Relaxed surfaces of ScZr3N (Pm-3m)

Miller indices refer to the conventional cell with roughly a = 4.6 Å. A slab's termination, or an adsorbate's site, needn't be the most stable one. Unless it was free, the lattice is the bulk crystal's, which may come from another functional.

A (100) slab with CO added as an adsorbate (1 C, 4 N, 1 O, 4 Sc and 12 Zr atoms), relaxed in RPBE with the first 10 atoms held:
22
Lattice="4.5999 4.5999 0 -4.5999 4.5999 0 0 0 21.8998" pbc="T T F"
N -2.3 2.3 6.106
N 2.3 2.3 6.106
Zr 0 2.3 6.346
Zr -2.3 4.6 6.346
Zr 2.3 4.6 6.346
Zr 0 6.9 6.346
Sc 0 0 8.55
Zr -2.3 2.3 8.55
Zr 2.3 2.3 8.55
Sc 0 4.6 8.55
N -2.276 2.3 10.81
N -2.289 6.884 10.846
Zr -2.383 4.595 10.872
Zr 2.351 4.592 10.934
Zr 0.005 6.834 10.917
Zr 0.014 2.368 10.998
Zr 2.292 6.903 13.01
Zr 2.224 2.321 13.077
Sc -0.015 0.037 13.198
Sc -0.002 4.565 13.304
C -0.089 2.256 13.478
O 0.731 3.059 14.437

A (100) slab with CO added as an adsorbate (1 C, 4 N, 1 O, 4 Sc and 12 Zr atoms), relaxed in RPBE with the first 10 atoms held:
22
Lattice="4.5999 4.5999 0 -4.5999 4.5999 0 0 0 21.8998" pbc="T T F"
N -2.3 2.3 6.106
N 2.3 2.3 6.106
Zr 0 2.3 6.346
Zr -2.3 4.6 6.346
Zr 2.3 4.6 6.346
Zr 0 6.9 6.346
Sc 0 0 8.55
Zr -2.3 2.3 8.55
Zr 2.3 2.3 8.55
Sc 0 4.6 8.55
N -2.295 2.3 10.833
N -2.297 6.9 10.808
Zr 0.007 2.3 10.919
Zr -2.307 4.585 10.914
Zr 2.293 4.615 10.914
Zr -0.001 6.9 10.994
Zr -2.276 2.3 13.041
Zr 2.246 2.3 13.031
Sc -0.002 4.69 13.292
Sc -0.002 9.11 13.292
C -0.286 6.9 13.553
O 0.781 6.9 14.466

A (100) slab with O added as an adsorbate (4 N, 1 O, 4 Sc and 12 Zr atoms), relaxed in r2SCAN with the first 10 atoms held:
21
Lattice="4.5673 4.5673 0 -4.5673 4.5673 0 0 0 21.851" pbc="T T F"
N -2.284 2.284 6.117
N 2.284 2.284 6.117
Zr 0 2.284 6.34
Zr -2.284 4.567 6.34
Zr 2.284 4.567 6.34
Zr 0 6.851 6.34
Sc 0 0 8.534
Zr -2.284 2.284 8.534
Zr 2.284 2.284 8.534
Sc 0 4.567 8.534
N -2.279 2.284 10.756
N 2.278 2.284 10.756
Zr -2.284 4.567 10.918
Zr 2.283 4.567 10.918
Zr 0 6.851 10.932
Zr 0 2.284 10.958
Zr -2.263 2.284 12.952
Zr 2.263 2.284 12.952
Sc 0 0.094 13.152
Sc 0 4.473 13.152
O 0 2.284 13.372

A (100) slab with O added as an adsorbate (4 N, 1 O, 4 Sc and 12 Zr atoms), relaxed in r2SCAN with the first 10 atoms held:
21
Lattice="4.5673 4.5673 0 -4.5673 4.5673 0 0 0 21.851" pbc="T T F"
Sc 0 0 6.246
Sc 0 4.567 6.246
Zr -2.284 2.284 6.422
Zr 2.284 2.284 6.422
N -2.284 2.284 8.534
Zr 0 2.284 8.534
N 2.284 2.284 8.534
Zr -2.284 4.567 8.534
Zr 2.284 4.567 8.534
Zr 0 6.851 8.534
Zr -2.284 2.284 10.788
Zr 2.284 2.284 10.788
Sc -0.001 4.567 10.802
Sc 0.001 0.001 10.921
Zr 0 2.236 13.046
Zr -2.332 4.567 13.046
Zr 2.333 4.567 13.047
Zr 0 6.9 13.047
N 2.284 2.284 13.227
N 2.283 6.85 13.227
O 0 0 13.278

A (100) slab with CO added as an adsorbate (1 C, 4 N, 1 O, 4 Sc and 12 Zr atoms), relaxed in r2SCAN with the first 10 atoms held:
22
Lattice="4.5673 4.5673 0 -4.5673 4.5673 0 0 0 21.851" pbc="T T F"
N -2.284 2.284 6.117
N 2.284 2.284 6.117
Zr 0 2.284 6.34
Zr -2.284 4.567 6.34
Zr 2.284 4.567 6.34
Zr 0 6.851 6.34
Sc 0 0 8.534
Zr -2.284 2.284 8.534
Zr 2.284 2.284 8.534
Sc 0 4.567 8.534
N -2.258 2.286 10.776
Zr -2.376 4.562 10.828
N -2.268 6.831 10.813
Zr 2.341 4.559 10.901
Zr 0.008 6.781 10.883
Zr 0.015 2.355 10.956
Zr 2.213 2.307 13.031
Zr 2.267 6.855 12.96
Sc -0.012 0.041 13.152
Sc -0.001 4.53 13.259
C -0.094 2.243 13.42
O 0.732 3.033 14.363

A (100) slab with CO added as an adsorbate (1 C, 4 N, 1 O, 4 Sc and 12 Zr atoms), relaxed in r2SCAN with the first 10 atoms held:
22
Lattice="4.5673 4.5673 0 -4.5673 4.5673 0 0 0 21.851" pbc="T T F"
N -2.284 2.284 6.117
N 2.284 2.284 6.117
Zr 0 2.284 6.34
Zr -2.284 4.567 6.34
Zr 2.284 4.567 6.34
Zr 0 6.851 6.34
Sc 0 0 8.534
Zr -2.284 2.284 8.534
Zr 2.284 2.284 8.534
Sc 0 4.567 8.534
N -2.271 2.284 10.807
N -2.273 6.851 10.773
Zr 0.01 2.284 10.897
Zr -2.3 4.554 10.876
Zr 2.267 4.581 10.876
Zr 0.003 6.851 10.945
Zr -2.261 2.284 12.999
Zr 2.204 2.284 12.977
Sc 0.012 4.672 13.275
Sc 0.012 9.03 13.275
C -0.272 6.851 13.412
O 0.747 6.851 14.375

A (100) slab (2 N, 2 Sc and 6 Zr atoms), relaxed in r2SCAN with the first 5 atoms held:
10
Lattice="4.5673 0 0 0 4.5673 0 0 0 21.851" pbc="T T F"
Sc 0 0 9.784
Zr 2.284 2.284 9.784
Zr 2.284 0 12.067
Zr 0 2.284 12.067
N 2.284 2.284 12.067
N 2.284 2.284 7.367
Zr 2.284 0 7.59
Zr 0 2.284 7.59
Zr 2.284 2.284 14.18
Sc 0 0 14.355

A (100) slab (2 N, 2 Sc and 6 Zr atoms), relaxed in r2SCAN with the first 5 atoms held:
10
Lattice="4.5673 0 0 0 4.5673 0 0 0 21.851" pbc="T T F"
N 2.284 2.284 6.117
Zr 2.284 0 6.34
Zr 0 2.284 6.34
Sc 0 0 8.534
Zr 2.284 2.284 8.534
N 2.284 2.284 10.748
Zr 2.284 0 10.94
Zr 0 2.284 10.94
Zr 2.284 2.284 12.949
Sc 0 0 13.162

A (100) slab with H added as an adsorbate (1 H, 4 N, 4 Sc and 12 Zr atoms), relaxed in r2SCAN with the first 10 atoms held:
21
Lattice="4.5673 4.5673 0 -4.5673 4.5673 0 0 0 21.851" pbc="T T F"
N -2.284 2.284 6.117
N 2.284 2.284 6.117
Zr 0 2.284 6.34
Zr -2.284 4.567 6.34
Zr 2.284 4.567 6.34
Zr 0 6.851 6.34
Sc 0 0 8.534
Zr -2.284 2.284 8.534
Zr 2.284 2.284 8.534
Sc 0 4.567 8.534
N 2.284 2.296 10.765
Zr -2.284 4.567 10.836
N 2.284 6.839 10.765
Zr 0 2.284 10.951
Zr 2.284 4.567 11.002
Zr 0 6.851 10.951
Zr -2.284 2.41 12.968
Zr -2.284 6.725 12.968
Sc -4.548 4.567 13.187
Sc -0.019 4.567 13.187
H -2.284 4.567 14.018

A (100) slab with H added as an adsorbate (1 H, 4 N, 4 Sc and 12 Zr atoms), relaxed in r2SCAN with the first 10 atoms held:
21
Lattice="4.5673 4.5673 0 -4.5673 4.5673 0 0 0 21.851" pbc="T T F"
Sc 0 0 6.246
Sc 0 4.567 6.246
Zr -2.284 2.284 6.421
Zr 2.284 2.284 6.421
N -2.284 2.284 8.534
Zr 0 2.284 8.534
N 2.284 2.284 8.534
Zr -2.284 4.567 8.534
Zr 2.284 4.567 8.534
Zr 0 6.851 8.534
Zr -2.283 2.285 10.81
Zr 2.283 2.283 10.809
Sc -0.001 4.567 10.833
Sc 0 0 10.859
Zr 0 2.306 13.025
Zr -2.262 4.567 13.025
Zr 2.262 4.567 13.027
Zr 0 6.829 13.027
H 4.566 4.566 13.051
N -2.284 2.284 13.261
N 2.285 2.285 13.261

A (100) slab with H added as an adsorbate (1 H, 4 N, 4 Sc and 12 Zr atoms), relaxed in r2SCAN with the first 10 atoms held:
21
Lattice="4.5673 4.5673 0 -4.5673 4.5673 0 0 0 21.851" pbc="T T F"
N -2.284 2.284 6.117
N 2.284 2.284 6.117
Zr 0 2.284 6.34
Zr -2.284 4.567 6.34
Zr 2.284 4.567 6.34
Zr 0 6.851 6.34
Sc 0 0 8.534
Zr -2.284 2.284 8.534
Zr 2.284 2.284 8.534
Sc 0 4.567 8.534
N -2.282 2.284 10.758
N 2.282 2.284 10.758
Zr 0 2.284 10.91
Zr -2.284 4.567 10.94
Zr 2.284 4.567 10.94
Zr 0 6.851 10.957
Zr -2.276 2.284 12.967
Zr 2.276 2.284 12.967
H 0 2.284 13.121
Sc 0 0.017 13.164
Sc 0 4.55 13.164

A (100) slab with H added as an adsorbate (1 H, 4 N, 4 Sc and 12 Zr atoms), relaxed in r2SCAN with the first 10 atoms held:
21
Lattice="4.5673 4.5673 0 -4.5673 4.5673 0 0 0 21.851" pbc="T T F"
N -2.284 2.284 6.117
N 2.284 2.284 6.117
Zr 0 2.284 6.34
Zr -2.284 4.567 6.34
Zr 2.284 4.567 6.34
Zr 0 6.851 6.34
Sc 0 0 8.534
Zr -2.284 2.284 8.534
Zr 2.284 2.284 8.534
Sc 0 4.567 8.534
N -2.284 2.284 10.748
N 2.284 2.284 10.744
Zr 0.005 2.284 10.968
Zr -2.284 4.572 10.968
Zr 2.284 4.563 10.968
Zr -0.005 6.851 10.968
Zr -2.284 2.284 12.952
Zr 2.284 2.284 13.019
Sc 0 0 13.209
Sc 0 4.567 13.209
H 2.284 2.284 15.015

A (100) slab with N added as an adsorbate (5 N, 4 Sc and 12 Zr atoms), relaxed in r2SCAN with the first 10 atoms held:
21
Lattice="4.5673 4.5673 0 -4.5673 4.5673 0 0 0 21.851" pbc="T T F"
Sc 0 0 6.246
Sc 0 4.567 6.246
Zr -2.284 2.284 6.421
Zr 2.284 2.284 6.421
N -2.284 2.284 8.534
Zr 0 2.284 8.534
N 2.284 2.284 8.534
Zr -2.284 4.567 8.534
Zr 2.284 4.567 8.534
Zr 0 6.851 8.534
Zr -2.284 2.283 10.767
Zr 2.284 2.284 10.768
Sc 0 4.567 10.793
Sc 0 0 10.884
Zr 0 2.191 13.083
Zr -2.377 4.568 13.083
Zr 2.377 4.567 13.082
Zr 0 6.944 13.082
N 0 0 13.249
N 2.284 2.284 13.209
N 2.282 6.85 13.206

A (100) slab with N added as an adsorbate (5 N, 4 Sc and 12 Zr atoms), relaxed in r2SCAN with the first 10 atoms held:
21
Lattice="4.5673 4.5673 0 -4.5673 4.5673 0 0 0 21.851" pbc="T T F"
N -2.284 2.284 6.117
N 2.284 2.284 6.117
Zr 0 2.284 6.34
Zr -2.284 4.567 6.34
Zr 2.284 4.567 6.34
Zr 0 6.851 6.34
Sc 0 0 8.534
Zr -2.284 2.284 8.534
Zr 2.284 2.284 8.534
Sc 0 4.567 8.534
N -2.279 2.284 10.772
N 2.278 2.284 10.772
Zr 0 2.284 10.944
Zr -2.284 4.567 10.903
Zr 2.283 4.567 10.903
Zr 0 6.851 10.958
Zr -2.227 2.284 12.976
Zr 2.226 2.284 12.976
Sc 0 0.132 13.196
Sc 0 4.436 13.196
N 0 2.284 13.321

A (100) slab with N added as an adsorbate (5 N, 4 Sc and 12 Zr atoms), relaxed in RPBE with the first 10 atoms held:
21
Lattice="4.5999 4.5999 0 -4.5999 4.5999 0 0 0 21.8998" pbc="T T F"
Sc 0 0 6.246
Sc 0 4.6 6.246
Zr -2.3 2.3 6.424
Zr 2.3 2.3 6.424
N -2.3 2.3 8.55
Zr 0 2.3 8.55
N 2.3 2.3 8.55
Zr -2.3 4.6 8.55
Zr 2.3 4.6 8.55
Zr 0 6.9 8.55
Zr -2.3 2.3 10.798
Zr 2.305 2.305 10.798
Sc 0.002 4.602 10.829
Sc 0.004 0.004 10.906
Zr 0.007 2.208 13.132
Zr -2.392 4.607 13.132
Zr 2.405 4.606 13.138
Zr 0.006 7.004 13.138
N 0.007 0.007 13.309
N -2.295 2.304 13.266
N 2.307 2.307 13.268

A (100) slab with N added as an adsorbate (5 N, 4 Sc and 12 Zr atoms), relaxed in RPBE with the first 10 atoms held:
21
Lattice="4.5999 4.5999 0 -4.5999 4.5999 0 0 0 21.8998" pbc="T T F"
N -2.3 2.3 6.106
N 2.3 2.3 6.106
Zr 0 2.3 6.346
Zr -2.3 4.6 6.346
Zr 2.3 4.6 6.346
Zr 0 6.9 6.346
Sc 0 0 8.55
Zr -2.3 2.3 8.55
Zr 2.3 2.3 8.55
Sc 0 4.6 8.55
N -2.295 6.9 10.809
N 2.295 6.9 10.809
Zr -2.3 4.6 10.933
Zr 2.3 4.6 10.933
Zr 0 2.3 10.976
Zr 0 6.9 10.969
Zr -2.233 6.9 13.021
Zr 2.233 6.9 13.021
Sc 0 4.72 13.227
Sc 0 9.079 13.227
N 0 6.9 13.37

A (100) slab with Cl added as an adsorbate (1 Cl, 4 N, 4 Sc and 12 Zr atoms), relaxed in r2SCAN with the first 10 atoms held:
21
Lattice="4.5673 4.5673 0 -4.5673 4.5673 0 0 0 21.851" pbc="T T F"
N -2.284 2.284 6.117
N 2.284 2.284 6.117
Zr 0 2.284 6.34
Zr -2.284 4.567 6.34
Zr 2.284 4.567 6.34
Zr 0 6.851 6.34
Sc 0 0 8.534
Zr -2.284 2.284 8.534
Zr 2.284 2.284 8.534
Sc 0 4.567 8.534
N -2.284 2.295 10.766
N -2.284 6.84 10.766
Zr 2.284 4.567 10.852
Zr 0 2.284 10.954
Zr -2.284 4.567 10.979
Zr 0 6.851 10.954
Zr 2.284 2.393 12.957
Zr 2.284 6.741 12.957
Sc -4.533 4.567 13.189
Sc -0.035 4.567 13.189
Cl 2.284 4.567 14.818

A (100) slab with Cl added as an adsorbate (1 Cl, 4 N, 4 Sc and 12 Zr atoms), relaxed in r2SCAN with the first 10 atoms held:
21
Lattice="4.5673 4.5673 0 -4.5673 4.5673 0 0 0 21.851" pbc="T T F"
N -2.284 2.284 6.117
N 2.284 2.284 6.117
Zr 0 2.284 6.34
Zr -2.284 4.567 6.34
Zr 2.284 4.567 6.34
Zr 0 6.851 6.34
Sc 0 0 8.534
Zr -2.284 2.284 8.534
Zr 2.284 2.284 8.534
Sc 0 4.567 8.534
N 2.282 6.849 10.743
N 2.278 2.278 10.773
Zr 0.005 2.276 10.943
Zr -2.291 4.573 10.943
Zr 2.292 4.564 10.949
Zr -0.003 6.859 10.949
Zr -2.274 2.294 12.93
Zr 2.332 2.332 13
Sc -0.024 4.543 13.12
Sc 4.564 4.564 13.236
Cl 3.369 3.369 15.199

A (100) slab with Cl added as an adsorbate (1 Cl, 4 N, 4 Sc and 12 Zr atoms), relaxed in r2SCAN with the first 10 atoms held:
21
Lattice="4.5673 4.5673 0 -4.5673 4.5673 0 0 0 21.851" pbc="T T F"
N -2.284 2.284 6.117
N 2.284 2.284 6.117
Zr 0 2.284 6.34
Zr -2.284 4.567 6.34
Zr 2.284 4.567 6.34
Zr 0 6.851 6.34
Sc 0 0 8.534
Zr -2.284 2.284 8.534
Zr 2.284 2.284 8.534
Sc 0 4.567 8.534
N -2.284 2.284 10.739
N 2.284 2.284 10.76
Zr 0.005 2.284 10.962
Zr -2.284 4.572 10.962
Zr 2.284 4.562 10.962
Zr -0.005 6.851 10.962
Zr -2.284 2.284 12.93
Zr 2.284 2.284 13.017
Sc 0 0 13.166
Sc 0 4.567 13.166
Cl 2.284 2.284 15.49

A (100) slab with OH added as an adsorbate (1 H, 4 N, 1 O, 4 Sc and 12 Zr atoms), relaxed in RPBE with the first 10 atoms held:
22
Lattice="4.5999 4.5999 0 -4.5999 4.5999 0 0 0 21.8998" pbc="T T F"
N -2.3 2.3 6.106
N 2.3 2.3 6.106
Zr 0 2.3 6.346
Zr -2.3 4.6 6.346
Zr 2.3 4.6 6.346
Zr 0 6.9 6.346
Sc 0 0 8.55
Zr -2.3 2.3 8.55
Zr 2.3 2.3 8.55
Sc 0 4.6 8.55
N -2.309 6.885 10.823
N 2.296 6.894 10.773
Zr -2.306 4.604 10.948
Zr 0.005 2.298 10.956
Zr 2.321 4.592 10.971
Zr -0.003 6.908 10.975
Zr -2.265 2.324 12.965
Zr 2.354 2.365 13.07
Sc -0.029 4.587 13.147
Sc -0.023 9.153 13.347
O 3.281 3.539 14.733
H -0.989 7.693 15.531

A (100) slab with OH added as an adsorbate (1 H, 4 N, 1 O, 4 Sc and 12 Zr atoms), relaxed in RPBE with the first 10 atoms held:
22
Lattice="4.5999 4.5999 0 -4.5999 4.5999 0 0 0 21.8998" pbc="T T F"
N -2.3 2.3 6.106
N 2.3 2.3 6.106
Zr 0 2.3 6.346
Zr -2.3 4.6 6.346
Zr 2.3 4.6 6.346
Zr 0 6.9 6.346
Sc 0 0 8.55
Zr -2.3 2.3 8.55
Zr 2.3 2.3 8.55
Sc 0 4.6 8.55
N -2.286 6.9 10.803
N 2.286 6.9 10.803
Zr 0 2.3 10.859
Zr -2.3 4.6 10.98
Zr 2.3 4.6 10.98
Zr 0 6.9 10.998
Zr -2.186 2.3 13
Zr 2.186 2.3 13
Sc 0 0.01 13.239
Sc 0 4.59 13.239
O 0 2.3 14.336
H 0 2.3 15.314

A (100) slab with OH added as an adsorbate (1 H, 4 N, 1 O, 4 Sc and 12 Zr atoms), relaxed in RPBE with the first 10 atoms held:
22
Lattice="4.5999 4.5999 0 -4.5999 4.5999 0 0 0 21.8998" pbc="T T F"
N -2.3 2.3 6.106
N 2.3 2.3 6.106
Zr 0 2.3 6.346
Zr -2.3 4.6 6.346
Zr 2.3 4.6 6.346
Zr 0 6.9 6.346
Sc 0 0 8.55
Zr -2.3 2.3 8.55
Zr 2.3 2.3 8.55
Sc 0 4.6 8.55
N -2.3 2.3 10.768
N 2.3 2.3 10.809
Zr 0.008 2.3 10.985
Zr -2.3 4.608 10.985
Zr 2.3 4.592 10.985
Zr -0.008 6.9 10.985
Zr -2.3 2.3 12.968
Zr 2.3 2.3 13.106
Sc 0 0 13.191
Sc 0 4.6 13.191
O 2.3 2.3 15.127
H 2.3 2.3 16.09

A (100) slab with C added as an adsorbate (1 C, 4 N, 4 Sc and 12 Zr atoms), relaxed in RPBE with the first 10 atoms held:
21
Lattice="4.5999 4.5999 0 -4.5999 4.5999 0 0 0 21.8998" pbc="T T F"
Sc 0 0 6.246
Sc 0 4.6 6.246
Zr -2.3 2.3 6.424
Zr 2.3 2.3 6.424
N -2.3 2.3 8.55
Zr 0 2.3 8.55
N 2.3 2.3 8.55
Zr -2.3 4.6 8.55
Zr 2.3 4.6 8.55
Zr 0 6.9 8.55
Zr 2.3 2.3 10.799
Sc 0.001 4.6 10.818
Zr 2.299 6.899 10.798
Sc 4.599 4.599 10.912
Zr 0.001 2.225 13.16
N 2.299 2.299 13.249
Zr -2.375 4.601 13.16
Zr 2.376 4.6 13.166
Zr 0 6.976 13.166
C 0.001 0.001 13.33
N -2.3 2.3 13.251

A (100) slab with C added as an adsorbate (1 C, 4 N, 4 Sc and 12 Zr atoms), relaxed in RPBE with the first 10 atoms held:
21
Lattice="4.5999 4.5999 0 -4.5999 4.5999 0 0 0 21.8998" pbc="T T F"
N -2.3 2.3 6.106
N 2.3 2.3 6.106
Zr 0 2.3 6.346
Zr -2.3 4.6 6.346
Zr 2.3 4.6 6.346
Zr 0 6.9 6.346
Sc 0 0 8.55
Zr -2.3 2.3 8.55
Zr 2.3 2.3 8.55
Sc 0 4.6 8.55
N -2.288 6.9 10.832
N 2.29 6.9 10.833
Zr -2.299 4.599 10.897
Zr 2.301 4.6 10.897
Zr 0.001 2.3 10.966
Zr 0.002 6.9 10.957
Zr -2.231 6.9 13.043
Zr 2.235 6.9 13.046
Sc 0.003 4.684 13.279
C 0.002 6.9 13.334
Sc 0.003 9.116 13.279

A (100) slab with O added as an adsorbate (4 N, 1 O, 4 Sc and 12 Zr atoms), relaxed in RPBE with the first 10 atoms held:
21
Lattice="4.5999 4.5999 0 -4.5999 4.5999 0 0 0 21.8998" pbc="T T F"
N -2.3 2.3 6.106
N 2.3 2.3 6.106
Zr 0 2.3 6.346
Zr -2.3 4.6 6.346
Zr 2.3 4.6 6.346
Zr 0 6.9 6.346
Sc 0 0 8.55
Zr -2.3 2.3 8.55
Zr 2.3 2.3 8.55
Sc 0 4.6 8.55
N -2.296 6.9 10.793
N 2.297 6.9 10.792
Zr -2.3 4.6 10.944
Zr 2.3 4.6 10.944
Zr 0 2.3 10.951
Zr 0 6.9 10.983
Zr -2.271 6.9 12.996
Zr 2.272 6.9 12.996
Sc 0 4.68 13.195
Sc 0 9.12 13.195
O 0 6.9 13.447

A (100) slab with O added as an adsorbate (4 N, 1 O, 4 Sc and 12 Zr atoms), relaxed in RPBE with the first 10 atoms held:
21
Lattice="4.5999 4.5999 0 -4.5999 4.5999 0 0 0 21.8998" pbc="T T F"
Sc 0 0 6.246
Sc 0 4.6 6.246
Zr -2.3 2.3 6.424
Zr 2.3 2.3 6.424
N -2.3 2.3 8.55
Zr 0 2.3 8.55
N 2.3 2.3 8.55
Zr -2.3 4.6 8.55
Zr 2.3 4.6 8.55
Zr 0 6.9 8.55
Zr -2.3 2.3 10.816
Zr 2.3 2.3 10.816
Sc 0 4.6 10.837
Sc 0 0 10.92
Zr 0 2.246 13.101
Zr -2.354 4.6 13.101
Zr 2.354 4.6 13.101
Zr 0 6.955 13.101
N -2.3 2.3 13.277
N 2.3 2.3 13.277
O 0 0 13.36

A (100) slab with S added as an adsorbate (4 N, 1 S, 4 Sc and 12 Zr atoms), relaxed in r2SCAN with the first 10 atoms held:
21
Lattice="4.5673 4.5673 0 -4.5673 4.5673 0 0 0 21.851" pbc="T T F"
N -2.284 2.284 6.117
N 2.284 2.284 6.117
Zr 0 2.284 6.34
Zr -2.284 4.567 6.34
Zr 2.284 4.567 6.34
Zr 0 6.851 6.34
Sc 0 0 8.534
Zr -2.284 2.284 8.534
Zr 2.284 2.284 8.534
Sc 0 4.567 8.534
N 2.284 2.297 10.755
Zr -2.284 4.567 10.848
N 2.284 6.838 10.755
Zr 0 2.284 10.932
Zr 0 6.851 10.932
Zr 2.284 4.567 11.025
Zr -2.284 2.362 12.96
Zr -2.284 6.772 12.96
Sc -4.488 4.567 13.151
Sc -0.079 4.567 13.151
S 2.284 4.567 14.026

A (100) slab with S added as an adsorbate (4 N, 1 S, 4 Sc and 12 Zr atoms), relaxed in r2SCAN with the first 10 atoms held:
21
Lattice="4.5673 4.5673 0 -4.5673 4.5673 0 0 0 21.851" pbc="T T F"
Sc 0 0 6.246
Sc 0 4.567 6.246
Zr -2.284 2.284 6.421
Zr 2.284 2.284 6.421
N -2.284 2.284 8.534
Zr 0 2.284 8.534
N 2.284 2.284 8.534
Zr -2.284 4.567 8.534
Zr 2.284 4.567 8.534
Zr 0 6.851 8.534
Sc 0.001 0.001 10.835
Zr 2.287 2.288 10.795
Sc -0.004 4.564 10.792
Zr 2.282 6.848 10.796
Zr -0.003 2.27 13.141
Zr -2.3 4.565 13.138
N 2.282 2.285 13.16
Zr 2.292 4.565 13.157
N 2.275 6.843 13.163
Zr -0.004 6.863 13.154
S 4.565 4.567 14.445
